Relaxed structures from a DFT study of WF6 adsorbed on bare α-MoO3(010)

They can include metastable forms and reference structures, such as a clean host or a free molecule. Learned potentials proposed many of the starting structures, and made any amorphous part.

A slab (F6Mo18O54W), relaxed in r2SCAN+rVV10 with the first 27 atoms held:
79
Lattice="11.0355 0 0 0 11.7096 0 0 0 27" pbc="T T F"
O 2.753 3.767 5
O 6.432 3.767 5
O 10.111 3.767 5
O 2.753 7.671 5
O 6.432 7.671 5
O 10.111 7.671 5
O 2.753 11.574 5
O 6.432 11.574 5
O 10.111 11.574 5
Mo 2.754 3.602 6.657
Mo 6.432 3.602 6.657
Mo 10.111 3.602 6.657
Mo 2.754 7.505 6.657
Mo 6.432 7.505 6.657
Mo 10.111 7.505 6.657
Mo 2.754 11.409 6.657
Mo 6.432 11.409 6.657
Mo 10.111 11.409 6.657
O 2.754 1.868 6.876
O 6.432 1.868 6.876
O 10.111 1.868 6.876
O 2.754 5.771 6.876
O 6.432 5.771 6.876
O 10.111 5.771 6.876
O 2.754 9.674 6.876
O 6.432 9.674 6.876
O 10.111 9.674 6.876
O 0.917 3.902 7.199
O 4.591 3.902 7.199
O 8.271 3.9 7.187
O 0.917 7.799 7.198
O 4.591 7.799 7.198
O 8.271 7.803 7.19
O 0.914 11.708 7.191
O 4.593 11.708 7.191
O 8.271 11.707 7.192
O 6.436 3.896 9.016
O 10.108 3.896 9.016
O 6.434 7.802 9.021
O 10.109 7.802 9.022
O 2.754 11.702 9.025
O 6.433 11.702 9.028
O 10.11 11.702 9.028
O 2.754 3.904 9.051
O 2.754 7.795 9.063
O 0.915 2.023 9.331
O 4.593 2.023 9.331
O 8.272 2.026 9.339
O 8.271 5.93 9.338
O 0.917 9.834 9.321
O 4.591 9.834 9.321
O 8.271 9.834 9.342
O 0.903 5.93 9.373
O 4.605 5.93 9.373
Mo 0.915 0.29 9.56
Mo 4.593 0.29 9.56
Mo 8.272 0.291 9.565
Mo 0.908 4.191 9.569
Mo 4.6 4.192 9.569
Mo 8.272 4.195 9.56
Mo 0.909 8.103 9.572
Mo 4.599 8.103 9.572
Mo 8.272 8.098 9.563
O 0.916 0.126 11.218
O 4.591 0.126 11.218
O 8.272 0.13 11.223
O 0.859 3.991 11.223
O 4.649 3.99 11.223
O 8.271 4.031 11.217
O 8.271 7.932 11.22
O 0.857 7.98 11.233
O 4.651 7.981 11.233
F 2.755 5.99 11.759
F 2.756 4.156 13.605
F 0.919 5.99 13.599
W 2.755 5.992 13.614
F 4.591 5.991 13.597
F 2.756 7.828 13.603
F 2.757 5.993 15.447

A slab (F6Mo18O54W), relaxed in r2SCAN+rVV10 with the first 27 atoms held:
79
Lattice="11.0355 0 0 0 11.7096 0 0 0 27" pbc="T T F"
O 2.753 3.767 5
O 6.432 3.767 5
O 10.111 3.767 5
O 2.753 7.671 5
O 6.432 7.671 5
O 10.111 7.671 5
O 2.753 11.574 5
O 6.432 11.574 5
O 10.111 11.574 5
Mo 2.754 3.602 6.657
Mo 6.432 3.602 6.657
Mo 10.111 3.602 6.657
Mo 2.754 7.505 6.657
Mo 6.432 7.505 6.657
Mo 10.111 7.505 6.657
Mo 2.754 11.409 6.657
Mo 6.432 11.409 6.657
Mo 10.111 11.409 6.657
O 2.754 1.868 6.876
O 6.432 1.868 6.876
O 10.111 1.868 6.876
O 2.754 5.771 6.876
O 6.432 5.771 6.876
O 10.111 5.771 6.876
O 2.754 9.674 6.876
O 6.432 9.674 6.876
O 10.111 9.674 6.876
O 0.912 3.902 7.199
O 4.593 3.9 7.187
O 8.274 3.902 7.198
O 0.912 7.799 7.198
O 4.593 7.803 7.19
O 8.274 7.799 7.198
O 0.915 11.708 7.191
O 4.593 11.707 7.193
O 8.271 11.707 7.19
O 2.757 3.896 9.016
O 6.429 3.896 9.016
O 2.756 7.802 9.022
O 6.431 7.802 9.022
O 2.755 11.702 9.028
O 6.431 11.702 9.028
O 10.111 11.702 9.025
O 10.111 3.904 9.051
O 10.111 7.795 9.062
O 0.914 2.023 9.331
O 4.593 2.026 9.339
O 8.272 2.023 9.331
O 4.593 5.93 9.338
O 0.912 9.834 9.321
O 4.593 9.834 9.342
O 8.274 9.834 9.321
O 0.926 5.929 9.373
O 8.26 5.929 9.372
Mo 0.914 0.29 9.56
Mo 4.593 0.291 9.565
Mo 8.272 0.29 9.56
Mo 0.921 4.191 9.569
Mo 4.593 4.195 9.56
Mo 8.265 4.191 9.569
Mo 0.921 8.103 9.572
Mo 4.593 8.098 9.563
Mo 8.266 8.103 9.572
O 0.912 0.126 11.218
O 4.593 0.13 11.223
O 8.274 0.126 11.218
O 0.97 3.99 11.223
O 4.593 4.031 11.218
O 8.216 3.991 11.223
O 4.593 7.932 11.221
O 0.972 7.98 11.233
O 8.214 7.98 11.233
F 10.111 5.99 11.759
F 10.115 4.155 13.604
F 0.916 5.989 13.593
F 8.279 5.99 13.602
W 10.115 5.991 13.614
F 10.115 7.827 13.603
F 10.12 5.991 15.447

A slab (F6Mo18O54W), relaxed in r2SCAN+rVV10 with the first 27 atoms held:
79
Lattice="11.0355 0 0 0 11.7096 0 0 0 27" pbc="T T F"
O 2.753 3.767 5
O 6.432 3.767 5
O 10.111 3.767 5
O 2.753 7.671 5
O 6.432 7.671 5
O 10.111 7.671 5
O 2.753 11.574 5
O 6.432 11.574 5
O 10.111 11.574 5
Mo 2.754 3.602 6.657
Mo 6.432 3.602 6.657
Mo 10.111 3.602 6.657
Mo 2.754 7.505 6.657
Mo 6.432 7.505 6.657
Mo 10.111 7.505 6.657
Mo 2.754 11.409 6.657
Mo 6.432 11.409 6.657
Mo 10.111 11.409 6.657
O 2.754 1.868 6.876
O 6.432 1.868 6.876
O 10.111 1.868 6.876
O 2.754 5.771 6.876
O 6.432 5.771 6.876
O 10.111 5.771 6.876
O 2.754 9.674 6.876
O 6.432 9.674 6.876
O 10.111 9.674 6.876
O 0.915 0.008 7.218
O 0.915 3.89 7.194
O 4.592 3.898 7.194
O 8.273 3.897 7.193
O 0.915 7.808 7.182
O 4.594 7.804 7.191
O 8.271 7.804 7.191
O 4.59 11.706 7.189
O 8.274 11.705 7.189
O 2.748 3.894 9.041
O 6.432 3.892 9.035
O 10.117 3.894 9.04
O 2.758 7.801 9.024
O 6.432 7.8 9.03
O 10.107 7.801 9.024
O 2.75 11.704 9.023
O 6.433 11.708 9.03
O 10.115 11.703 9.021
O 8.277 2.023 9.35
O 4.591 5.926 9.344
O 8.273 5.926 9.343
O 0.915 5.954 9.273
O 0.914 9.824 9.299
O 4.591 9.835 9.341
O 8.273 9.835 9.341
O 0.914 2.005 9.429
O 4.588 2.023 9.351
Mo 0.914 0.273 9.535
Mo 4.596 0.288 9.575
Mo 8.27 0.288 9.574
Mo 0.915 4.231 9.567
Mo 4.593 4.192 9.577
Mo 8.272 4.192 9.576
Mo 0.914 8.094 9.553
Mo 4.593 8.098 9.566
Mo 8.271 8.098 9.566
O 0.914 0.009 11.209
O 4.609 0.121 11.229
O 8.262 0.122 11.228
O 4.604 4.038 11.233
O 8.262 4.037 11.232
O 0.914 4.171 11.226
O 0.914 7.944 11.211
O 4.591 7.936 11.223
O 8.273 7.936 11.223
F 2.233 1.931 12.17
F 10.675 1.934 12.214
W 0.954 1.184 13.313
F 2.255 11.585 13.371
F 10.685 11.593 13.423
F 0.967 2.903 13.979
F 0.99 0.923 15.137
